Relaxed structures from a DFT study of Cl on O's site next to N on O's site in Ga2O3 (C2/m)

They can include metastable forms and reference structures, such as a clean host or a free molecule. Learned potentials proposed many of the starting structures, and made any amorphous part.

A periodic cell (ClGa68NO100, charge +2), relaxed in HSE06:
170
Lattice="-3.3664 -4.563 -11.2802 -1.3865 -12.168 5.6401 -10.8923 6.084 -5.6401" pbc="T T T"
Ga -13.533 1.523 -15.259
O -13.118 -4.564 -13.482
O -13.131 -1.515 -13.486
O -13.109 1.52 -13.48
Ga -10.32 -2.941 -12.908
Ga -10.213 0.02 -12.928
O -9.229 -1.514 -12.628
Ga -13.503 -6.089 -12.335
Ga -13.503 -3.026 -12.342
Ga -13.458 0.004 -12.323
O -9.46 -4.521 -12.075
O -11.638 -6.142 -11.667
O -5.314 -4.574 -11.663
O -11.657 -2.972 -11.665
O -11.561 0.006 -11.641
O -7.374 -6.094 -11.042
O -13.626 -7.61 -10.909
O -13.639 -4.568 -10.916
O -7.398 -3.062 -10.932
N -9.765 -4.543 -10.599
Ga -11.79 -4.553 -10.292
Ga -11.701 -10.662 -10.229
Ga -11.777 -7.647 -10.23
Ga -8.956 -6.188 -10.153
Ga -5.495 -6.1 -10.235
Ga -5.524 -3.027 -10.223
Ga -11.735 -1.504 -10.234
Ga -11.724 1.52 -10.233
O -9.851 -7.712 -9.94
O -3.613 -6.086 -9.931
O -9.799 -1.531 -9.926
O -9.813 1.509 -9.901
Ga -8.8 -3.057 -9.693
Ga -8.777 -9.174 -9.589
Ga -8.821 -0.009 -9.624
O -12.047 -12.178 -9.063
O -12.071 -9.148 -9.063
O -5.858 -7.612 -9.093
O -11.945 -6.068 -9.101
O -5.84 -4.56 -9.1
O -11.988 -3.065 -9.095
O -5.907 -1.523 -9.071
O -12.062 0 -9.07
O -12.046 3.047 -9.077
Cl -8.086 -6.059 -8.103
O -8.429 -3.048 -7.884
O -8.337 0.015 -7.855
O -8.345 -12.21 -7.846
O -8.36 -9.16 -7.801
Ga -5.491 -10.653 -7.305
Ga -11.592 -9.133 -7.297
Ga -5.465 -7.608 -7.296
Ga -11.581 -6.086 -7.304
Ga -5.44 -4.544 -7.304
Ga -11.595 -3.034 -7.307
Ga -5.446 -1.511 -7.3
Ga -11.599 0.005 -7.297
Ga -11.557 3.035 -7.311
O -10.571 -4.562 -7.075
O -4.494 -12.169 -7.018
O -10.595 -10.646 -6.996
O -4.502 -9.136 -7.001
O -10.578 -7.608 -7.026
O -4.49 -6.081 -6.997
O -4.458 -3.028 -7.001
O -10.609 -1.516 -7.005
O -10.588 1.511 -7.016
O -10.553 4.543 -7.029
Ga -8.689 -13.709 -6.676
Ga -8.686 -10.713 -6.681
Ga -2.537 -3.037 -6.698
Ga -8.697 -1.478 -6.722
Ga -8.685 1.525 -6.673
Ga -8.75 -7.771 -6.507
Ga -8.753 -4.401 -6.518
O -6.793 -13.708 -6.011
O -6.815 -10.658 -5.988
O -12.93 -9.121 -6.005
O -6.829 -7.612 -5.995
O -12.919 -6.082 -6.018
O -6.819 -4.526 -6.007
O -6.81 -1.531 -6.014
O -6.787 1.514 -5.985
O -8.853 -12.191 -5.274
O -2.742 -7.586 -5.268
O -8.863 -6.071 -5.314
O -2.713 -4.554 -5.281
O -2.696 -1.512 -5.292
O -8.846 0.002 -5.276
O -8.824 3.022 -5.257
O -8.864 -9.171 -5.205
O -8.862 -2.985 -5.232
Ga -6.965 -12.171 -4.585
Ga -13.091 -7.609 -4.604
Ga -6.957 -6.074 -4.578
Ga -6.928 -3.024 -4.59
Ga -6.957 0.016 -4.632
Ga -6.949 3.042 -4.583
Ga -6.951 -9.141 -4.549
O -5.019 -15.212 -4.274
O -5.058 -12.169 -4.266
O -5.055 -9.118 -4.26
O -11.169 -7.612 -4.287
O -5.061 -6.073 -4.27
O -11.169 -4.566 -4.314
O -5.039 -3.036 -4.266
O -11.205 -1.51 -4.267
O -11.179 1.515 -4.279
O -5.065 -0.004 -4.248
Ga -4.068 -13.683 -3.973
Ga -4.086 -10.645 -3.972
Ga -4.072 -7.593 -3.973
Ga -10.2 -6.088 -3.974
Ga -4.056 -4.564 -3.998
Ga -10.241 -3.028 -3.952
Ga -4.052 -1.513 -4.03
Ga -10.198 -0.001 -3.982
Ga -10.186 3.031 -3.984
Ga -10.231 -9.147 -3.926
O -7.294 -10.657 -3.417
O -7.306 -7.591 -3.43
O -7.287 -4.534 -3.427
O -7.264 -1.477 -3.432
O -7.257 1.49 -3.398
O -3.579 -13.679 -2.21
O -3.588 -10.645 -2.211
O -9.713 -9.132 -2.181
O -3.596 -7.599 -2.205
O -9.724 -6.087 -2.213
O -3.614 -4.56 -2.218
O -9.738 -3.038 -2.204
O -3.652 -1.481 -2.245
O -3.691 1.483 -2.205
Ga -6.831 -7.594 -1.655
Ga -6.981 -1.566 -1.671
Ga -6.831 -10.643 -1.647
Ga -6.825 -4.547 -1.642
O -5.847 -9.119 -1.373
O -5.846 -6.069 -1.364
O -11.958 -4.553 -1.393
O -5.846 -12.165 -1.35
O -5.864 -2.98 -1.323
Ga -3.926 -12.165 -1.055
Ga -3.932 -9.123 -1.054
Ga -10.06 -4.57 -1.05
Ga -3.879 -3.042 -1.109
Ga -10.043 -7.606 -1.034
Ga -3.935 -6.083 -1.041
Ga -3.736 0 -1.048
O -2.039 -9.133 -0.374
O -8.168 -7.607 -0.353
O -2.053 -6.077 -0.365
O -8.19 -4.572 -0.368
O -2.016 -3.044 -0.392
O -4.093 -10.656 0.36
O -4.096 -7.613 0.36
O -10.22 -6.091 0.358
O -4.095 -4.542 0.366
Ga -2.204 -10.65 1.032
Ga -2.221 -7.605 1.049
Ga -2.196 -4.572 1.034
O -6.432 -9.139 1.369
O -6.423 -6.107 1.389
Ga -5.45 -10.658 1.632
Ga -5.437 -7.628 1.658
O -2.521 -12.171 2.197
O -2.545 -9.141 2.197
O -2.574 -6.083 2.201
Ga -1.996 -12.179 3.952
Ga -2.092 -9.138 3.973

A periodic cell (ClGa68NO100, charge +1, net moment 1 μB), relaxed in HSE06:
170
Lattice="-3.3664 -4.563 -11.2802 -1.3865 -12.168 5.6401 -10.8923 6.084 -5.6401" pbc="T T T"
Ga -13.554 1.523 -15.264
O -13.098 -4.569 -13.483
O -13.12 -1.519 -13.487
O -13.118 1.514 -13.486
Ga -10.205 -3.064 -12.93
Ga -10.209 -0.03 -12.938
O -9.213 -4.592 -12.639
O -9.216 -1.546 -12.642
Ga -13.453 -6.08 -12.32
Ga -13.447 -3.038 -12.338
Ga -13.452 -0.002 -12.326
O -5.397 -4.572 -11.666
O -11.535 -6.087 -11.638
O -11.567 -3.04 -11.65
O -11.556 -0.011 -11.645
O -7.441 -6.088 -11.035
O -13.614 -7.601 -10.914
O -13.618 -4.57 -10.921
O -7.463 -3.067 -10.91
O -13.61 -1.52 -10.921
Ga -5.531 -6.086 -10.255
Ga -11.705 -10.659 -10.232
Ga -11.774 -7.629 -10.225
Ga -11.767 -4.537 -10.237
Ga -5.56 -3.043 -10.248
Ga -11.715 -1.513 -10.24
Ga -11.721 1.518 -10.24
Ga -9 -6.091 -10.116
O -9.856 -7.653 -9.879
O -3.632 -6.085 -9.938
O -9.849 -4.521 -9.944
O -9.798 -1.529 -9.898
O -9.808 1.511 -9.913
Ga -8.782 -9.143 -9.593
Ga -8.794 -3.039 -9.599
Ga -8.816 -0.004 -9.625
O -12.053 -12.177 -9.072
O -12.074 -9.151 -9.07
O -5.852 -7.611 -9.094
O -12.051 -6.073 -9.085
O -5.846 -4.559 -9.096
O -12.071 -3.026 -9.073
O -5.912 -1.53 -9.076
O -12.059 0.004 -9.077
O -12.022 3.051 -9.088
Cl -8.026 -6.069 -8.06
O -8.341 0.029 -7.854
O -8.339 -12.21 -7.848
O -8.338 -9.178 -7.812
O -8.371 -3.014 -7.811
Ga -5.458 -13.694 -7.3
Ga -5.463 -10.656 -7.298
Ga -11.602 -9.17 -7.298
Ga -5.445 -7.619 -7.299
Ga -11.596 -6.056 -7.309
Ga -5.446 -4.549 -7.3
Ga -11.6 -3.011 -7.304
Ga -5.453 -1.515 -7.304
Ga -11.6 0.016 -7.303
Ga -11.577 3.049 -7.311
O -4.469 -12.174 -7.013
O -10.599 -10.686 -7.005
O -4.469 -9.139 -7.004
N -10.567 -7.609 -6.989
O -4.485 -6.084 -6.997
O -10.589 -4.532 -7.029
O -4.463 -3.033 -7.003
O -10.605 -1.499 -7.005
O -10.599 1.527 -7.018
O -10.582 4.566 -7.043
Ga -8.692 -13.719 -6.678
Ga -8.683 -10.721 -6.685
Ga -2.547 -3.043 -6.699
Ga -8.688 -1.46 -6.692
Ga -8.69 1.537 -6.679
Ga -8.701 -7.782 -6.503
Ga -8.754 -4.404 -6.508
O -6.799 -13.707 -6.003
O -6.797 -10.668 -5.99
O -12.947 -9.145 -6.007
O -6.802 -7.635 -5.982
O -12.936 -6.066 -6.013
O -6.801 -4.524 -5.984
O -6.799 -1.51 -6.008
O -6.794 1.526 -5.998
O -8.85 -12.19 -5.274
O -8.833 -6.051 -5.281
O -2.716 -4.565 -5.281
O -2.698 -1.517 -5.298
O -8.85 0.012 -5.283
O -8.843 3.041 -5.275
O -8.837 -9.194 -5.201
O -8.864 -2.99 -5.218
Ga -6.958 -12.179 -4.586
Ga -13.098 -7.604 -4.614
Ga -6.945 -6.074 -4.564
Ga -6.931 -3.025 -4.585
Ga -6.953 0.016 -4.609
Ga -6.96 3.038 -4.583
Ga -6.929 -9.153 -4.546
O -11.143 -7.607 -4.389
O -5.034 -15.211 -4.284
O -5.048 -12.172 -4.269
O -5.033 -9.126 -4.259
O -5.044 -6.087 -4.268
O -11.171 -4.557 -4.289
O -5.035 -3.037 -4.262
O -11.196 -1.508 -4.263
O -5.044 0.003 -4.273
O -11.175 1.515 -4.279
Ga -4.066 -13.69 -3.977
Ga -4.062 -10.654 -3.975
Ga -4.045 -7.604 -3.973
Ga -10.194 -6.078 -3.978
Ga -4.055 -4.567 -3.991
Ga -4.045 -1.513 -4.02
Ga -10.19 0.002 -3.979
Ga -10.192 3.037 -3.984
Ga -10.223 -9.145 -3.947
Ga -10.231 -3.023 -3.937
O -7.308 -1.509 -3.462
O -7.281 -10.664 -3.416
O -7.295 -7.602 -3.427
O -7.28 -4.545 -3.419
O -7.295 1.513 -3.426
O -3.559 -1.525 -2.262
O -3.59 -13.689 -2.211
O -3.592 -10.645 -2.206
O -9.738 -9.114 -2.195
O -3.598 -7.599 -2.198
O -9.736 -6.087 -2.214
O -3.6 -4.572 -2.215
O -9.729 -3.037 -2.185
O -3.591 1.515 -2.22
Ga -6.875 -1.52 -1.707
Ga -6.828 -10.648 -1.642
Ga -6.834 -7.598 -1.65
Ga -6.833 -4.549 -1.638
O -5.844 -12.171 -1.364
O -5.847 -9.121 -1.37
O -5.85 -6.074 -1.361
O -11.98 -4.561 -1.384
O -5.853 -3.013 -1.334
Ga -3.93 -12.167 -1.057
Ga -3.897 -3.043 -1.107
Ga -3.897 -0.009 -1.109
Ga -3.933 -9.124 -1.048
Ga -10.067 -7.598 -1.032
Ga -3.94 -6.084 -1.037
Ga -10.075 -4.571 -1.046
O -2.043 -9.119 -0.365
O -8.179 -7.6 -0.357
O -2.05 -6.073 -0.363
O -8.192 -4.566 -0.36
O -2.032 -3.038 -0.382
O -4.095 -10.644 0.359
O -4.098 -7.603 0.367
O -10.233 -6.086 0.356
O -4.098 -4.544 0.37
Ga -2.205 -10.643 1.036
Ga -2.196 -4.57 1.038
Ga -2.215 -7.601 1.052
O -6.435 -9.128 1.368
O -6.424 -6.086 1.387
Ga -5.442 -10.643 1.645
Ga -5.443 -7.614 1.661
O -2.509 -12.173 2.188
O -2.534 -9.131 2.201
O -2.555 -6.082 2.207
Ga -2.067 -12.168 3.966

A periodic cell (ClGa68NO100), relaxed in HSE06:
170
Lattice="-3.3664 -4.563 -11.2802 -1.3865 -12.168 5.6401 -10.8923 6.084 -5.6401" pbc="T T T"
Ga -13.551 1.525 -15.263
O -13.09 -4.571 -13.488
O -13.113 -1.518 -13.489
O -13.107 1.515 -13.485
Ga -10.202 -3.055 -12.931
Ga -10.215 -0.012 -12.935
O -9.209 -4.583 -12.647
O -9.223 -1.531 -12.638
Ga -13.448 -6.083 -12.326
Ga -13.442 -3.04 -12.341
Ga -13.458 -0.002 -12.325
O -11.535 -6.083 -11.652
O -5.392 -4.561 -11.668
O -11.567 -3.036 -11.654
O -11.56 -0.01 -11.641
O -7.431 -6.079 -11.047
O -13.609 -7.6 -10.922
O -13.611 -4.576 -10.923
O -7.466 -3.06 -10.901
O -13.618 -1.516 -10.92
Ga -5.527 -6.083 -10.254
Ga -11.705 -10.654 -10.236
Ga -11.764 -7.628 -10.234
Ga -11.763 -4.546 -10.237
Ga -5.556 -3.038 -10.249
Ga -11.722 -1.516 -10.239
Ga -11.73 1.516 -10.236
Ga -8.984 -6.087 -10.108
O -9.85 -7.65 -9.953
O -9.85 -4.522 -9.962
O -3.628 -6.083 -9.936
O -9.803 -1.537 -9.894
O -9.821 1.505 -9.898
Ga -8.79 -9.12 -9.571
Ga -8.796 -3.048 -9.58
Ga -8.823 -0.009 -9.618
O -12.049 -12.171 -9.07
O -12.076 -9.145 -9.077
O -5.823 -7.613 -9.098
O -12.049 -6.085 -9.089
O -5.824 -4.552 -9.101
O -12.081 -3.029 -9.081
O -5.909 -1.526 -9.076
O -12.065 -0.002 -9.074
O -12.055 3.04 -9.084
Cl -7.988 -6.085 -8.105
O -8.355 -12.183 -7.835
O -8.395 -9.124 -7.782
O -8.397 -3.046 -7.792
O -8.351 0.012 -7.848
Ga -5.459 -13.692 -7.299
Ga -5.46 -10.655 -7.294
Ga -11.602 -9.145 -7.308
Ga -5.443 -7.627 -7.293
Ga -11.591 -6.085 -7.309
Ga -5.437 -4.539 -7.299
Ga -11.609 -3.025 -7.311
Ga -5.444 -1.512 -7.304
Ga -11.603 0.008 -7.301
Ga -11.58 3.044 -7.315
O -10.615 -7.619 -7.052
O -10.618 -4.549 -7.057
O -4.467 -12.174 -7.013
O -10.615 -10.662 -6.997
O -4.45 -9.149 -7.017
O -4.479 -6.084 -7.01
O -4.439 -3.021 -7.02
O -10.617 -1.509 -7.004
O -10.603 1.522 -7.018
O -10.593 4.56 -7.02
Ga -8.7 -13.698 -6.668
Ga -8.696 -10.679 -6.673
Ga -2.535 -3.039 -6.699
Ga -8.693 -1.49 -6.686
Ga -8.691 1.526 -6.675
Ga -8.773 -4.469 -6.453
Ga -8.769 -7.702 -6.443
O -6.801 -13.699 -6.001
O -6.8 -10.675 -5.994
O -12.939 -9.139 -6.008
O -6.76 -7.71 -5.986
O -12.925 -6.08 -6.007
O -6.758 -4.46 -5.995
O -6.791 -1.495 -6.014
O -6.788 1.525 -6.001
O -8.858 -12.185 -5.268
N -8.823 -6.082 -5.332
O -2.722 -4.569 -5.28
O -2.69 -1.514 -5.302
O -8.849 0.013 -5.283
O -8.841 3.037 -5.27
O -8.87 -9.2 -5.206
O -8.871 -2.97 -5.219
Ga -6.958 -12.173 -4.588
Ga -6.922 -9.141 -4.572
Ga -13.09 -7.603 -4.598
Ga -7.02 -6.082 -4.566
Ga -6.919 -3.029 -4.6
Ga -6.944 0.017 -4.616
Ga -6.959 3.043 -4.585
O -5.027 -15.206 -4.284
O -5.041 -12.172 -4.268
O -5.02 -9.139 -4.253
O -11.194 -7.614 -4.263
O -5.078 -6.086 -4.271
O -11.195 -4.557 -4.262
O -5.02 -3.023 -4.265
O -11.203 -1.507 -4.257
O -5.032 0.012 -4.277
O -11.171 1.511 -4.284
Ga -4.055 -13.688 -3.98
Ga -4.049 -10.658 -3.971
Ga -4.07 -7.595 -3.979
Ga -10.158 -6.086 -4.016
Ga -4.079 -4.573 -3.996
Ga -4.031 -1.505 -4.02
Ga -10.188 -0.002 -3.982
Ga -10.194 3.035 -3.985
Ga -10.239 -9.142 -3.936
Ga -10.236 -3.031 -3.944
O -7.294 -1.503 -3.471
O -7.275 -10.659 -3.424
O -7.275 -7.634 -3.406
O -7.264 -4.521 -3.409
O -7.286 1.517 -3.43
O -3.551 -1.514 -2.263
O -3.571 -13.685 -2.216
O -3.578 -10.647 -2.202
O -9.737 -9.129 -2.184
O -3.61 -7.594 -2.2
O -9.756 -6.089 -2.21
O -3.611 -4.573 -2.217
O -9.733 -3.037 -2.191
O -3.599 1.534 -2.213
Ga -6.825 -10.647 -1.651
Ga -6.867 -1.514 -1.715
Ga -6.825 -7.605 -1.641
Ga -6.824 -4.542 -1.637
O -5.833 -12.167 -1.371
O -5.839 -9.129 -1.351
O -11.985 -4.558 -1.377
O -5.84 -3.004 -1.353
O -5.853 -6.073 -1.344
Ga -3.918 -12.168 -1.053
Ga -10.072 -4.577 -1.06
Ga -3.895 -3.037 -1.112
Ga -3.893 0.001 -1.108
Ga -3.929 -9.122 -1.047
Ga -10.068 -7.597 -1.044
Ga -3.946 -6.079 -1.031
O -2.048 -9.112 -0.363
O -8.176 -7.603 -0.353
O -2.055 -6.072 -0.361
O -8.193 -4.569 -0.367
O -2.034 -3.041 -0.386
O -4.088 -10.642 0.361
O -4.102 -7.597 0.373
O -10.231 -6.087 0.36
O -4.1 -4.54 0.383
Ga -2.202 -10.645 1.046
Ga -2.198 -4.569 1.038
Ga -2.22 -7.599 1.055
O -6.431 -9.118 1.375
O -6.426 -6.072 1.397
Ga -5.435 -10.633 1.648
Ga -5.445 -7.598 1.67
O -2.549 -12.166 2.197
O -2.552 -9.124 2.207
O -2.561 -6.078 2.212
Ga -2.061 -12.169 3.961

A periodic cell (ClGa68NO100, charge +2), relaxed in DD-r2SCAN (26.5% exact exchange):
170
Lattice="-3.3153 -4.5262 -11.2031 -1.3831 -12.0698 5.6015 -10.7797 6.0349 -5.6015" pbc="T T T"
Ga -13.377 1.512 -15.154
O -12.964 -4.526 -13.389
O -12.979 -1.502 -13.394
O -12.957 1.509 -13.387
Ga -10.203 -2.918 -12.821
Ga -10.102 0.021 -12.84
O -9.121 -1.5 -12.542
Ga -13.354 -3.001 -12.257
Ga -13.355 -6.039 -12.248
Ga -13.31 0.005 -12.238
O -9.343 -4.485 -11.997
O -11.505 -6.09 -11.583
O -5.249 -4.533 -11.579
O -11.525 -2.949 -11.583
O -11.432 0.006 -11.557
O -7.289 -6.044 -10.963
O -7.315 -3.034 -10.858
O -13.484 -7.547 -10.838
O -13.497 -4.53 -10.845
N -9.652 -4.504 -10.518
Ga -11.578 -10.574 -10.159
Ga -11.653 -7.585 -10.16
Ga -5.433 -6.048 -10.165
Ga -11.665 -4.514 -10.223
Ga -5.458 -3.002 -10.155
Ga -11.609 -1.49 -10.164
Ga -11.6 1.509 -10.163
Ga -8.858 -6.143 -10.083
O -9.748 -7.654 -9.869
O -3.567 -6.034 -9.861
O -9.694 -1.517 -9.854
O -9.709 1.498 -9.83
Ga -8.695 -3.028 -9.621
Ga -8.719 -0.006 -9.556
Ga -8.675 -9.101 -9.521
O -11.929 -12.079 -9
O -11.955 -9.073 -9.001
O -5.794 -7.55 -9.028
O -11.825 -6.017 -9.039
O -5.776 -4.52 -9.035
O -11.869 -3.039 -9.033
O -5.846 -1.51 -9.008
O -11.943 0.001 -9.007
O -11.93 3.025 -9.014
Cl -8 -6.009 -8.047
O -8.248 -12.108 -7.792
O -8.331 -3.021 -7.827
O -8.24 0.017 -7.8
O -8.263 -9.084 -7.747
Ga -5.436 -10.566 -7.255
Ga -11.469 -6.035 -7.254
Ga -5.381 -4.504 -7.252
Ga -11.482 -3.007 -7.257
Ga -11.442 3.012 -7.261
Ga -11.479 -9.058 -7.247
Ga -5.406 -7.547 -7.244
Ga -5.389 -1.496 -7.25
Ga -11.484 0.006 -7.247
O -4.441 -12.068 -6.974
O -4.447 -9.062 -6.956
O -10.47 -7.545 -6.978
O -10.463 -4.522 -7.025
O -4.403 -3 -6.954
O -10.498 -1.502 -6.958
O -10.476 1.5 -6.97
O -10.443 4.509 -6.983
O -10.485 -10.558 -6.95
O -4.436 -6.03 -6.95
Ga -2.502 -3.011 -6.65
Ga -8.604 -1.464 -6.672
Ga -8.597 -13.594 -6.63
Ga -8.594 -10.624 -6.632
Ga -8.592 1.515 -6.627
Ga -8.658 -7.704 -6.463
Ga -8.662 -4.364 -6.472
O -6.719 -13.594 -5.966
O -12.799 -9.046 -5.959
O -12.787 -6.03 -5.971
O -6.745 -4.487 -5.961
O -6.735 -1.517 -5.969
O -6.74 -10.57 -5.942
O -6.755 -7.55 -5.95
O -6.713 1.504 -5.941
O -8.775 -6.019 -5.279
O -2.667 -1.498 -5.258
O -8.767 -12.091 -5.24
O -8.777 -9.097 -5.173
O -2.712 -7.524 -5.235
O -2.683 -4.516 -5.248
O -8.774 -2.957 -5.197
O -8.758 0.004 -5.242
O -8.737 2.999 -5.225
Ga -6.896 -12.072 -4.553
Ga -12.964 -7.545 -4.571
Ga -6.86 -2.996 -4.558
Ga -6.886 0.017 -4.601
Ga -6.88 3.019 -4.553
Ga -6.883 -9.066 -4.519
Ga -6.889 -6.023 -4.546
O -11.061 -7.549 -4.254
O -11.061 -4.527 -4.279
O -4.968 -15.088 -4.242
O -5.008 -12.069 -4.234
O -5.005 -9.042 -4.228
O -5.011 -6.024 -4.237
O -4.989 -3.011 -4.233
O -11.097 -1.496 -4.234
O -5.013 -0.003 -4.218
O -11.07 1.504 -4.248
Ga -4.009 -4.527 -3.97
Ga -4.004 -1.5 -4
Ga -10.093 0 -3.953
Ga -10.082 3.008 -3.957
Ga -4.021 -13.571 -3.944
Ga -4.039 -10.557 -3.945
Ga -10.125 -9.071 -3.898
Ga -4.025 -7.53 -3.945
Ga -10.094 -6.037 -3.945
Ga -10.136 -3.001 -3.924
O -7.23 -10.57 -3.393
O -7.243 -7.528 -3.406
O -7.222 -4.495 -3.401
O -7.198 -1.463 -3.408
O -7.191 1.479 -3.375
O -3.534 -13.566 -2.194
O -3.543 -10.557 -2.196
O -9.612 -9.056 -2.166
O -3.551 -7.537 -2.19
O -9.623 -6.036 -2.198
O -3.571 -4.523 -2.203
O -9.636 -3.011 -2.188
O -3.614 -1.466 -2.226
O -3.65 1.474 -2.189
Ga -6.916 -1.547 -1.661
Ga -6.771 -10.555 -1.636
Ga -6.772 -7.531 -1.644
Ga -6.764 -4.508 -1.63
O -5.789 -9.043 -1.367
O -5.789 -6.018 -1.357
O -11.844 -4.514 -1.386
O -5.789 -12.064 -1.344
O -5.807 -2.952 -1.312
Ga -3.842 -3.017 -1.099
Ga -3.888 -12.064 -1.047
Ga -3.895 -9.048 -1.045
Ga -9.948 -7.543 -1.025
Ga -3.897 -6.033 -1.034
Ga -9.965 -4.532 -1.042
Ga -3.713 0.003 -1.035
O -2.02 -9.056 -0.366
O -2.033 -6.027 -0.359
O -8.112 -4.534 -0.362
O -1.997 -3.019 -0.386
O -8.091 -7.544 -0.346
O -4.06 -10.568 0.354
O -4.064 -7.549 0.354
O -10.129 -6.04 0.352
O -4.063 -4.502 0.361
Ga -2.189 -10.562 1.026
Ga -2.207 -7.542 1.041
Ga -2.181 -4.533 1.027
O -6.378 -9.063 1.363
O -6.371 -6.057 1.383
Ga -5.398 -10.57 1.623
Ga -5.386 -7.565 1.647
O -2.514 -12.071 2.184
O -2.538 -9.065 2.183
O -2.566 -6.032 2.186
Ga -1.995 -12.078 3.927
Ga -2.087 -9.062 3.946

A periodic cell (ClGa68NO100, charge +1, net moment 1 μB), relaxed in DD-r2SCAN (26.5% exact exchange):
170
Lattice="-3.3153 -4.5262 -11.2031 -1.3831 -12.0698 5.6015 -10.7797 6.0349 -5.6015" pbc="T T T"
Ga -13.394 1.51 -15.158
O -12.941 -4.533 -13.389
O -12.966 -1.506 -13.394
O -12.962 1.503 -13.392
Ga -10.09 -3.04 -12.839
Ga -10.096 -0.03 -12.848
O -9.102 -4.557 -12.551
O -9.105 -1.534 -12.557
Ga -13.297 -3.013 -12.252
Ga -13.303 -6.031 -12.233
Ga -13.302 -0.002 -12.24
O -11.401 -6.038 -11.552
O -5.323 -4.534 -11.581
O -11.435 -3.015 -11.565
O -11.424 -0.01 -11.56
O -7.352 -6.039 -10.956
O -13.47 -7.539 -10.843
O -13.473 -4.533 -10.849
O -7.376 -3.044 -10.838
O -13.465 -1.507 -10.848
Ga -11.578 -10.574 -10.162
Ga -11.648 -7.569 -10.155
Ga -5.465 -6.037 -10.182
Ga -11.641 -4.498 -10.166
Ga -5.49 -3.019 -10.177
Ga -11.588 -1.5 -10.169
Ga -11.595 1.505 -10.168
Ga -8.905 -6.042 -10.055
O -3.583 -6.036 -9.867
O -9.743 -4.481 -9.873
O -9.75 -7.595 -9.809
O -9.691 -1.517 -9.826
O -9.701 1.499 -9.84
Ga -8.711 -0.004 -9.556
Ga -8.678 -9.069 -9.524
Ga -8.689 -3.015 -9.531
O -11.931 -12.078 -9.008
O -11.957 -9.079 -9.008
O -5.783 -7.551 -9.028
O -11.932 -6.024 -9.023
O -5.778 -4.521 -9.031
O -11.952 -3 -9.009
O -5.848 -1.519 -9.012
O -11.938 0.004 -9.012
O -11.903 3.026 -9.023
Cl -7.939 -6.02 -8.008
O -8.24 -12.11 -7.792
O -8.237 -9.103 -7.757
O -8.271 -2.99 -7.756
O -8.241 0.028 -7.799
Ga -11.485 -6.004 -7.26
Ga -11.485 -2.985 -7.253
Ga -5.393 -1.503 -7.253
Ga -11.483 0.016 -7.251
Ga -11.46 3.025 -7.259
Ga -5.398 -13.583 -7.249
Ga -5.404 -10.571 -7.247
Ga -11.49 -9.098 -7.249
Ga -5.383 -7.559 -7.246
Ga -5.385 -4.511 -7.247
O -4.412 -12.076 -6.967
O -10.486 -10.599 -6.959
O -4.411 -9.067 -6.956
O -10.479 -4.495 -6.982
O -4.406 -3.006 -6.954
O -10.49 -1.487 -6.958
O -10.484 1.515 -6.971
O -10.467 4.529 -6.995
N -10.458 -7.547 -6.949
O -4.428 -6.035 -6.949
Ga -8.597 -13.607 -6.63
Ga -8.589 -10.632 -6.635
Ga -2.509 -3.018 -6.65
Ga -8.593 -1.449 -6.643
Ga -8.594 1.525 -6.631
Ga -8.605 -7.717 -6.459
Ga -8.66 -4.371 -6.465
O -6.722 -13.596 -5.957
O -12.812 -9.071 -5.96
O -12.801 -6.017 -5.965
O -6.721 -1.499 -5.962
O -6.717 1.514 -5.951
O -6.72 -10.582 -5.943
O -6.723 -7.574 -5.936
O -6.724 -4.487 -5.94
O -2.665 -1.504 -5.262
O -8.76 -12.092 -5.239
O -8.748 -9.12 -5.169
O -8.743 -6.004 -5.248
O -2.683 -4.528 -5.246
O -8.774 -2.966 -5.185
O -8.759 0.013 -5.248
O -8.753 3.016 -5.24
Ga -6.886 -12.081 -4.554
Ga -12.967 -7.543 -4.579
Ga -6.86 -3.001 -4.554
Ga -6.881 0.017 -4.577
Ga -6.888 3.014 -4.551
Ga -6.858 -9.08 -4.514
Ga -6.873 -6.025 -4.532
O -4.979 -15.088 -4.251
O -11.034 -7.546 -4.347
O -11.059 -4.52 -4.255
O -4.995 -12.073 -4.235
O -4.979 -9.052 -4.225
O -4.991 -6.038 -4.234
O -4.983 -3.013 -4.227
O -11.084 -1.495 -4.229
O -4.991 0.003 -4.239
O -11.062 1.502 -4.245
Ga -4.005 -4.53 -3.961
Ga -3.995 -1.501 -3.989
Ga -10.085 3.013 -3.956
Ga -4.015 -13.579 -3.947
Ga -4.012 -10.568 -3.945
Ga -10.115 -9.071 -3.917
Ga -3.994 -7.542 -3.944
Ga -10.086 -6.029 -3.949
Ga -10.121 -2.998 -3.908
Ga -10.08 0.001 -3.95
O -7.214 -10.579 -3.39
O -7.229 -7.541 -3.403
O -7.213 -4.508 -3.394
O -7.242 -1.496 -3.438
O -7.227 1.501 -3.4
O -3.543 -13.578 -2.194
O -3.546 -10.559 -2.19
O -9.632 -9.041 -2.178
O -3.552 -7.538 -2.182
O -9.631 -6.038 -2.197
O -3.554 -4.535 -2.198
O -9.623 -3.012 -2.17
O -3.515 -1.513 -2.243
O -3.546 1.504 -2.203
Ga -6.815 -1.507 -1.697
Ga -6.766 -10.561 -1.63
Ga -6.772 -7.537 -1.638
Ga -6.77 -4.512 -1.626
O -5.784 -12.072 -1.355
O -5.787 -9.047 -1.362
O -5.79 -6.024 -1.353
O -11.862 -4.523 -1.376
O -5.793 -2.987 -1.325
Ga -3.856 -3.02 -1.096
Ga -3.857 -0.008 -1.098
Ga -3.889 -12.068 -1.046
Ga -3.893 -9.05 -1.038
Ga -9.967 -7.537 -1.023
Ga -3.899 -6.035 -1.027
Ga -9.975 -4.534 -1.037
O -2.021 -9.044 -0.356
O -2.028 -6.024 -0.355
O -8.112 -4.529 -0.353
O -2.009 -3.015 -0.374
O -8.098 -7.539 -0.35
O -4.059 -10.557 0.355
O -4.063 -7.541 0.362
O -10.139 -6.037 0.351
O -4.063 -4.506 0.366
Ga -2.187 -10.557 1.031
Ga -2.198 -7.539 1.046
Ga -2.177 -4.533 1.032
O -6.378 -9.054 1.363
O -6.369 -6.036 1.382
Ga -5.389 -10.557 1.636
Ga -5.39 -7.551 1.652
O -2.498 -12.073 2.176
O -2.522 -9.057 2.189
O -2.543 -6.032 2.194
Ga -2.058 -12.069 3.941
